Relaxed point defects in Cu7Zn4Ge (P-1)

Each is one defect in a periodic cell, named by the atoms that it adds and removes. Nearby atoms may have rearranged, and its site needn't be the most stable one. Unless it was free, the lattice is the bulk crystal's, which may come from another functional.

One Zn vacancy (Cu35Ge5Zn19), relaxed in r2SCAN:
59
Lattice="-2.1502 -6.6914 -6.4049 -7.0525 1.5358 6.4134 -6.5353 3.5717 -6.319" pbc="T T T"
Zn -7.211 -3.003 -10.603
Cu -10.334 -2.935 -8.45
Cu -5.821 -2.916 -8.476
Zn -8.027 -1.645 -8.476
Cu -4.427 -5.418 -6.402
Ge -6.662 -4.138 -6.368
Cu -4.364 -2.811 -6.385
Cu -11.168 -1.574 -6.355
Cu -6.602 -1.561 -6.367
Cu -8.869 -0.294 -6.364
Ge -6.539 0.949 -6.424
Cu -8.888 -2.841 -6.35
Cu -8.824 2.283 -6.295
Cu -6.538 3.569 -6.31
Cu -2.961 -5.313 -4.301
Cu -12.004 -0.239 -4.256
Cu -9.774 -4.055 -4.216
Cu -5.225 -4.038 -4.248
Zn -12.038 -2.759 -4.188
Zn -7.482 -2.739 -4.201
Zn -2.914 -2.724 -4.236
Zn -9.71 -1.454 -4.217
Zn -5.151 -1.447 -4.237
Cu -7.445 -0.182 -4.248
Cu -9.73 1.089 -4.163
Cu -5.146 1.103 -4.205
Zn -7.388 2.386 -4.197
Zn -9.631 3.664 -4.176
Cu -14.241 1.058 -4.142
Zn -12.019 2.265 -3.956
Zn -3.764 -3.969 -2.171
Cu -1.453 -2.663 -2.161
Zn -6.112 -5.241 -2.135
Zn -8.349 -3.977 -2.139
Cu -6.036 -2.67 -2.125
Cu -10.606 -2.642 -2.112
Cu -8.313 -1.378 -2.063
Cu -3.739 -1.381 -2.086
Zn -6.033 -0.122 -2.088
Zn -10.759 -0.016 -2.083
Zn -8.263 1.155 -2.116
Zn -3.7 1.159 -2.127
Cu -5.949 2.469 -2.093
Cu -10.471 2.501 -2.031
Cu -12.765 3.724 -1.999
Cu -6.926 -3.868 -0.017
Ge -9.176 -2.574 0.014
Ge -4.603 -2.57 0.014
Cu -9.135 -0.004 0.02
Cu -4.568 -0.028 0.045
Cu -11.402 1.271 0.043
Cu -6.828 1.259 0.033
Cu -6.841 -1.292 0.06
Ge -9.052 2.555 0.064
Cu -11.316 3.842 0.086
Cu -5.372 1.322 2.137
Zn -7.627 0.065 2.164
Cu -9.92 1.348 2.153
Zn -8.514 1.428 4.306

One interstitial H atom (Cu28Ge4HZn16), relaxed in r2SCAN with the lattice free:
49
Lattice="2.526 3.7514 -6.4748 6.6144 1.281 6.3209 2.5145 -6.5599 -6.2398" pbc="T T T"
Cu 4.219 -1.483 -10.658
Zn 5.617 -1.527 -8.491
Cu 3.353 -2.764 -8.422
Cu 4.821 2.409 -6.46
Cu 7.097 -1.476 -6.38
Cu 4.796 -0.17 -6.418
Cu 9.365 -0.234 -6.419
Ge 7.092 1.099 -6.433
Cu 4.822 -2.717 -6.345
H 4.818 -5.125 -4.733
Zn 4.019 -1.356 -4.26
Zn 8.582 -1.425 -4.269
Cu 6.272 -0.126 -4.326
Cu 8.543 1.122 -4.315
Cu 3.966 1.165 -4.306
Zn 6.248 2.456 -4.301
Zn 3.954 3.695 -4.335
Cu 8.53 -4.03 -4.206
Zn 10.782 -2.764 -4.203
Zn 6.256 -2.662 -4.178
Zn 1.667 -2.621 -4.162
Cu 3.911 -3.887 -4.141
Zn 7.658 -0.196 -2.159
Zn 3.099 -0.14 -2.154
Zn 5.429 1.117 -2.229
Zn 9.992 1.058 -2.246
Cu 7.703 2.399 -2.231
Cu 3.132 2.472 -2.205
Cu 5.416 3.729 -2.205
Zn 5.434 -4.02 -2.088
Cu 3.129 -2.681 -2.078
Cu 7.699 -2.745 -2.111
Cu 0.832 -1.37 -2.073
Cu 5.405 -1.427 -2.082
Cu 9.139 5.005 -0.161
Cu 2.288 1.214 -0.144
Cu 6.849 1.164 -0.078
Ge 9.136 2.428 -0.116
Ge 4.604 2.516 -0.102
Cu 6.876 3.759 -0.116
Ge 9.109 -2.716 0.006
Cu 6.867 -1.393 0.002
Cu 4.583 -0.081 -0.032
Cu 9.136 -0.139 -0.045
Cu 8.311 1.204 2.016
Zn 6.065 -0.037 2.085
Cu 3.839 1.252 2.071
Zn 7.459 2.465 4.103
Zn 5.146 1.207 4.223
